Relaxed crystal structures

As2S3 (P21/c), relaxed in optB86b-vdW:
{"group": "P2_1/n", "cell": {"a": 11.585, "b": 9.544, "c": 4.136, "beta": 90.44}, "sites": [["As", "4e", 0.2633, 0.1913, 0.8719], ["As", "4e", 0.4872, 0.3225, 0.3698], ["S", "4e", 0.3997, 0.1183, 0.5072], ["S", "4e", 0.3466, 0.4022, 0.0092], ["S", "4e", 0.121, 0.2957, 0.5519]]}

As4S4 (P21/c), relaxed in optB86b-vdW:
{"group": "P2_1/n", "cell": {"a": 9.261, "b": 13.501, "c": 6.563, "beta": 106.77}, "sites": [["As", "4e", 0.1169, 0.0238, 0.7646], ["As", "4e", 0.4293, 0.8627, 0.86], ["As", "4e", 0.3227, 0.8722, 0.1852], ["As", "4e", 0.0364, 0.8376, 0.7092], ["S", "4e", 0.3455, 0.0102, 0.7025], ["S", "4e", 0.2121, 0.0245, 0.1234], ["S", "4e", 0.2416, 0.7737, 0.6362], ["S", "4e", 0.1053, 0.7867, 0.0522]]}

Ca3As2S6 (P-1), relaxed in optB86b-vdW:
{"group": "P-1", "cell": {"a": 6.888, "b": 6.833, "c": 6.796, "alpha": 99.53, "beta": 99.33, "gamma": 120.29}, "sites": [["Ca", "1a", 0, 0, 0], ["Ca", "2i", 0.3294, 0.6541, 0.0001], ["As", "2i", 0.8009, 0.1379, 0.4204], ["S", "2i", 0.4448, 0.0814, 0.2559], ["S", "2i", 0.0557, 0.3939, 0.2536], ["S", "2i", 0.7509, 0.7755, 0.2557]]}

Ba2ZnAs2S6 (P21), relaxed in optB86b-vdW:
{"group": "P2_1", "cell": {"a": 8.455, "b": 8.479, "c": 8.344, "beta": 94.15}, "sites": [["Ba", "2a", 0.0798, 0.965, 0.748], ["Ba", "2a", 0.5703, 0.1242, 0.2799], ["Zn", "2a", 0.2757, 0.3726, -0.0011], ["As", "2a", 0.0519, 0.0484, 0.2502], ["As", "2a", 0.4881, 0.1124, 0.7336], ["S", "2a", 0.2725, 0.2789, 0.7397], ["S", "2a", 0.2248, 0.2615, 0.241], ["S", "2a", 0.1247, 0.6162, 0.967], ["S", "2a", 0.0843, 0.6435, 0.5502], ["S", "2a", 0.552, 0.4507, 0.0509], ["S", "2a", 0.6173, 0.4524, 0.4619]]}

Ba3As2S6 (R3c), relaxed in optB86b-vdW:
{"group": "R3c", "cell": {"a": 11.754, "c": 15.139}, "sites": [["Ba", "18b", 0.3767, -0.0009, 0.25], ["As", "6a", 0, 0, 0.1885], ["As", "6a", 0, 0, 0.4586], ["S", "18b", 0.1832, 0.0221, 0.1174], ["S", "18b", 0.1638, 0.9735, 0.3929]]}

Sr3As2S6 (R3c), relaxed in optB86b-vdW:
{"group": "R3c", "cell": {"a": 11.309, "c": 14.743}, "sites": [["Sr", "18b", 0.3795, 0.9985, 0.25], ["As", "6a", 0, 0, 0.1955], ["As", "6a", 0, 0, 0.4634], ["S", "18b", 0.1883, 0.0223, 0.1206], ["S", "18b", 0.1677, 0.9689, 0.3961]]}

Ba2SrAs2S6 (Cc), relaxed in optB86b-vdW:
{"group": "Cc", "cell": {"a": 12.096, "b": 11.623, "c": 8.32, "beta": 93.02}, "sites": [["Ba", "4a", 0.7505, 0.1277, 0.2511], ["Sr", "4a", 0.5641, 0.5619, 0.8657], ["Ba", "4a", 0.9383, 0.5611, 0.6263], ["As", "4a", 0.8114, 0.7512, 0.1911], ["As", "4a", 0.5396, 0.7455, 0.4558], ["S", "4a", 0.8753, 0.9239, 0.099], ["S", "4a", 0.7974, 0.6459, 0.9555], ["S", "4a", 0.9779, 0.6847, 0.3007], ["S", "4a", 0.621, 0.9247, 0.4173], ["S", "4a", 0.5125, 0.674, 0.1965], ["S", "4a", 0.6842, 0.6326, 0.5575]]}

BaSr2As2S6 (Cc), relaxed in optB86b-vdW:
{"group": "Cc", "cell": {"a": 12.033, "b": 11.457, "c": 8.194, "beta": 92.8}, "sites": [["Ba", "4a", 0.7507, 0.13, 0.2513], ["Sr", "4a", 0.5647, 0.5612, 0.8661], ["Sr", "4a", 0.9398, 0.5589, 0.6285], ["As", "4a", 0.8097, 0.7487, 0.1942], ["As", "4a", 0.5391, 0.7479, 0.4586], ["S", "4a", 0.8764, 0.9239, 0.1007], ["S", "4a", 0.8009, 0.6391, 0.9575], ["S", "4a", 0.9736, 0.6778, 0.3072], ["S", "4a", 0.6149, 0.9314, 0.4188], ["S", "4a", 0.512, 0.6823, 0.1933], ["S", "4a", 0.687, 0.6327, 0.5574]]}

BaSr2As2S6 (Cc), no spin, relaxed in optB86b-vdW:
{"group": "Cc", "cell": {"a": 11.91, "b": 11.425, "c": 8.309, "beta": 93.3}, "sites": [["Sr", "4a", 0.7507, 0.1292, 0.2513], ["Ba", "4a", 0.5564, 0.5618, 0.875], ["Sr", "4a", 0.9391, 0.5591, 0.628], ["As", "4a", 0.8043, 0.7478, 0.1923], ["As", "4a", 0.538, 0.7543, 0.4657], ["S", "4a", 0.8632, 0.9249, 0.0945], ["S", "4a", 0.801, 0.6452, 0.955], ["S", "4a", 0.9697, 0.673, 0.3073], ["S", "4a", 0.6183, 0.9353, 0.4292], ["S", "4a", 0.5029, 0.6879, 0.2032], ["S", "4a", 0.6917, 0.6442, 0.5639]]}

BaSr2As2S6 (Cc), relaxed in optB86b-vdW:
{"group": "Cc", "cell": {"a": 11.91, "b": 11.427, "c": 8.308, "beta": 93.31}, "sites": [["Sr", "4a", 0.7507, 0.1293, 0.2513], ["Ba", "4a", 0.5564, 0.5618, 0.8749], ["Sr", "4a", 0.9392, 0.5591, 0.628], ["As", "4a", 0.8044, 0.7477, 0.1924], ["As", "4a", 0.5379, 0.7542, 0.4656], ["S", "4a", 0.8631, 0.9248, 0.0945], ["S", "4a", 0.8011, 0.6453, 0.9549], ["S", "4a", 0.9699, 0.6731, 0.3074], ["S", "4a", 0.6183, 0.9352, 0.4291], ["S", "4a", 0.5029, 0.6879, 0.2031], ["S", "4a", 0.6917, 0.6442, 0.5639]]}

Sr3As2S6 (P21/c), relaxed in optB86b-vdW:
{"group": "P2_1/n", "cell": {"a": 11.809, "b": 11.303, "c": 8.186, "beta": 93.62}, "sites": [["Sr", "4e", 0.4927, 0.13, 0.2512], ["Sr", "4e", 0.3099, 0.5582, 0.8724], ["Sr", "4e", 0.6882, 0.561, 0.6328], ["As", "4e", 0.5602, 0.7533, 0.2006], ["As", "4e", 0.2906, 0.7486, 0.4682], ["S", "4e", 0.6215, 0.9311, 0.0993], ["S", "4e", 0.5478, 0.6483, 0.9601], ["S", "4e", 0.7298, 0.6798, 0.3136], ["S", "4e", 0.3707, 0.9312, 0.4285], ["S", "4e", 0.2598, 0.6811, 0.2033], ["S", "4e", 0.4415, 0.6324, 0.5678]]}

Sr3As2S6 (C2/c), relaxed in optB86b-vdW:
{"group": "C2/c", "cell": {"a": 12.992, "b": 11.451, "c": 7.728, "beta": 101.43}, "sites": [["Sr", "4e", 0, 0.6235, 0.25], ["Sr", "8f", 0.3219, 0.5789, 0.8694], ["As", "8f", 0.6078, 0.7249, 0.2117], ["S", "8f", 0.6197, 0.9104, 0.1237], ["S", "8f", 0.5637, 0.6341, 0.9442], ["S", "8f", 0.7748, 0.6569, 0.3185]]}
